Relaxed surfaces of Nb2SiC (P63/mmc)

Miller indices refer to the conventional cell with roughly a = 3.2 Å, c = 12.4 Å. A slab's termination, or an adsorbate's site, needn't be the most stable one. Unless it was free, the lattice is the bulk crystal's, which may come from another functional.

A (0001) slab (4 C, 8 Nb and 4 Si atoms), relaxed in r2SCAN with the first 8 atoms held:
16
Lattice="3.229 0 0 0 5.5927 0 0 0 25.2254" pbc="T T F"
Nb 0 1.866 6.218
Nb 1.614 4.66 6.217
C 0 0.001 7.307
C 1.614 2.796 7.31
Nb 1.614 0.931 8.538
Nb 0 3.73 8.541
Si 0 1.864 10.419
Si 1.614 4.661 10.419
Nb 1.614 0.922 12.297
Nb 0 3.737 12.279
C 1.614 2.822 13.474
C 0 5.581 13.533
Nb 0 1.897 14.631
Nb 1.614 4.579 14.705
Si 1.614 2.209 16.744
Si 0 3.872 16.735

A (0001) slab (4 C, 8 Nb and 4 Si atoms), relaxed in r2SCAN with the first 8 atoms held:
16
Lattice="3.229 0 0 0 5.5927 0 0 0 25.2254" pbc="T T F"
Si 1.614 2.253 5.948
Si 0 3.913 6
Nb 1.614 4.578 8.025
Nb 0 1.888 8.069
C 0 0 9.223
C 1.614 2.796 9.223
Nb 1.614 0.932 10.419
Nb 0 3.728 10.419
Si 0 1.862 12.29
Si 1.614 4.659 12.294
Nb 1.614 0.93 14.172
Nb 0 3.728 14.169
C 0 0.001 15.404
C 1.614 2.795 15.402
Nb 0 1.865 16.494
Nb 1.614 4.66 16.494

A (0001) slab with F added as an adsorbate (8 C, 1 F, 16 Nb and 8 Si atoms), relaxed in r2SCAN with the first 16 atoms held:
33
Lattice="3.229 5.5927 0 -3.229 5.5927 0 0 0 25.2254" pbc="T T F"
Si -1.614 7.845 5.948
Si 1.614 7.845 5.948
Si 0 3.913 6
Si 0 9.506 6
Nb -1.614 4.578 8.025
Nb 1.614 4.578 8.025
Nb 0 1.888 8.069
Nb 0 7.48 8.069
C 0 0 9.223
C -1.614 2.796 9.223
C 1.614 2.796 9.223
C 0 5.593 9.223
Nb 0 3.728 10.419
Nb -1.614 6.525 10.419
Nb 1.614 6.525 10.419
Nb 0 9.321 10.419
Si 0 1.864 12.295
Si -1.613 4.66 12.302
Si 1.613 4.66 12.302
Si 0 7.455 12.286
Nb 0 3.732 14.174
Nb -1.622 6.521 14.192
Nb 1.622 6.521 14.191
Nb 0 9.334 14.19
C 0 0.005 15.353
C -1.609 2.799 15.409
C 1.609 2.799 15.409
C 0 5.59 15.411
Nb 0 1.851 16.501
Nb -1.63 4.669 16.503
Nb 1.629 4.669 16.503
Nb 0 7.46 16.485
F 0 3.735 17.815

A (0001) slab with F added as an adsorbate (8 C, 1 F, 16 Nb and 8 Si atoms), relaxed in r2SCAN with the first 16 atoms held:
33
Lattice="3.229 5.5927 0 -3.229 5.5927 0 0 0 25.2254" pbc="T T F"
Si -1.614 7.845 5.948
Si 1.614 7.845 5.948
Si 0 3.913 6
Si 0 9.506 6
Nb -1.614 4.578 8.025
Nb 1.614 4.578 8.025
Nb 0 1.888 8.069
Nb 0 7.48 8.069
C 0 0 9.223
C -1.614 2.796 9.223
C 1.614 2.796 9.223
C 0 5.593 9.223
Nb 0 3.728 10.419
Nb -1.614 6.525 10.419
Nb 1.614 6.525 10.419
Nb 0 9.321 10.419
Si -0.002 1.859 12.301
Si -1.614 4.658 12.308
Si 1.614 4.663 12.299
Si 0.002 7.452 12.301
Nb 0.011 3.735 14.171
Nb -1.614 6.521 14.179
Nb 1.614 6.51 14.177
Nb -0.011 9.328 14.171
C 1.614 8.388 15.33
C -3.219 5.596 15.426
C -0.009 5.596 15.426
C -1.614 8.375 15.425
Nb -0.031 1.88 16.53
Nb -1.614 4.628 16.529
Nb 1.614 4.658 16.502
Nb 0.031 7.473 16.53
F 1.614 8.38 17.938

A (0001) slab with F added as an adsorbate (8 C, 1 F, 16 Nb and 8 Si atoms), relaxed in r2SCAN with the first 16 atoms held:
33
Lattice="3.229 5.5927 0 -3.229 5.5927 0 0 0 25.2254" pbc="T T F"
Nb 0 1.866 6.218
Nb -1.614 4.66 6.217
Nb 1.614 4.66 6.217
Nb 0 7.459 6.218
C 0 0.001 7.307
C -1.614 2.796 7.31
C 1.614 2.796 7.31
C 0 5.594 7.307
Nb 0 3.73 8.541
Nb -1.614 6.523 8.538
Nb 1.614 6.523 8.538
Nb 0 9.322 8.541
Si 0 1.864 10.419
Si -1.614 4.661 10.419
Si 1.614 4.661 10.419
Si 0 7.457 10.419
Nb 0.006 3.731 12.312
Nb -1.63 6.515 12.299
Nb 1.616 6.52 12.29
Nb -0.003 9.325 12.29
C -1.606 2.801 13.484
C 1.602 2.792 13.515
C -0.01 5.584 13.515
C 3.225 5.591 13.504
Nb 0.004 7.459 14.62
Nb -0.04 1.872 14.671
Nb -1.629 4.623 14.671
Nb 1.68 4.698 14.7
Si 1.546 6.41 16.65
Si -0.137 9.316 16.652
Si -1.032 3.134 16.808
Si -0.604 7.103 17.316
F -0.315 3.545 18.178
